Relaxed point defects in Ti9C4O2 (P-3c1)

Each is one defect in a periodic cell, named by the atoms that it adds and removes. Nearby atoms may have rearranged, and its site needn't be the most stable one. Unless it was free, the lattice is the bulk crystal's, which may come from another functional.

One interstitial He atom (C24HeO12Ti54), relaxed in r2SCAN with the lattice free:
91
Lattice="-7.8829 -4.5508 -0.0045 7.8846 -4.5536 0.0001 0.0042 0.0071 14.6349" pbc="T T T"
C 5.26 -3.052 0.097
C -5.261 -3.046 0.144
C -0.003 -3.045 0.115
Ti -4.359 -4.701 1.106
Ti 0.798 -7.556 1.186
Ti -1.703 -6.075 1.196
Ti 3.57 -6.025 1.167
Ti 0.841 -4.611 1.217
Ti 6.112 -4.616 1.204
Ti -1.783 -2.987 1.213
Ti 3.475 -3.008 1.195
Ti 0.937 -1.523 1.214
O 2.623 -4.55 2.387
O -2.643 -4.54 2.386
O 0 -0.012 2.379
He -4.667 -3.448 2.461
C -5.236 -6.066 2.552
C -0.018 -6.077 2.559
C 5.244 -6.069 2.551
Ti -0.861 -7.649 3.641
Ti -3.459 -6.021 3.654
Ti 1.729 -5.994 3.687
Ti -6.213 -4.631 3.713
Ti 4.323 -4.55 3.655
Ti -0.901 -4.538 3.678
Ti 1.769 -3.063 3.671
Ti -0.849 -1.51 3.67
Ti -3.382 -3.023 3.767
C 2.612 -7.594 4.728
C 0.015 -3.042 4.79
C 5.257 -3.036 4.758
O -2.598 -4.582 4.97
O 7.857 -4.559 4.957
O 2.643 -4.54 4.962
Ti 0.938 -7.602 6.12
Ti -1.773 -6.133 6.127
Ti 3.481 -6.135 6.109
Ti -4.407 -4.504 6.107
Ti 0.874 -4.507 6.124
Ti 6.1 -4.51 6.12
Ti -1.682 -3.058 6.137
Ti 3.571 -3.044 6.127
Ti 0.843 -1.563 6.127
C 0.008 -6.078 7.219
C -2.621 -1.523 7.223
C 2.64 -1.527 7.221
C -5.248 -3.043 7.418
C 0.011 -3.042 7.436
C 5.263 -3.046 7.429
Ti -0.831 -7.551 8.525
Ti -3.548 -6.068 8.524
Ti 1.703 -6.074 8.525
Ti -6.097 -4.613 8.526
Ti -0.841 -4.614 8.53
Ti 4.409 -4.616 8.527
Ti -3.464 -2.995 8.528
Ti 1.797 -2.995 8.532
Ti -0.928 -1.517 8.53
O -2.615 -4.558 9.693
O 2.636 -4.564 9.695
O 0.007 -0.011 9.697
C 0.011 -6.083 9.878
C -2.622 -1.523 9.879
C 2.642 -1.526 9.88
Ti 0.867 -7.643 10.976
Ti -1.766 -6.032 10.974
Ti 3.485 -6.038 10.977
Ti 0.928 -4.559 10.979
Ti 6.191 -4.567 10.98
Ti -4.325 -4.549 10.969
Ti -1.765 -3.078 10.98
Ti 3.49 -3.088 10.973
Ti 0.863 -1.491 10.975
C -5.249 -3.038 12.09
C 0.006 -3.044 12.086
C 5.268 -3.045 12.078
O -2.626 -4.555 12.259
O 2.633 -4.565 12.263
O 0.015 -0.007 12.265
Ti -0.922 -7.595 13.433
Ti -3.464 -6.132 13.416
Ti 1.8 -6.128 13.438
Ti -6.103 -4.499 13.431
Ti -0.857 -4.501 13.434
Ti 4.412 -4.507 13.43
Ti -3.564 -3.057 13.44
Ti 1.693 -3.067 13.435
Ti -0.831 -1.568 13.438
C 0.006 -6.06 14.528
C 2.614 -1.551 14.509
C -2.616 -1.525 14.52
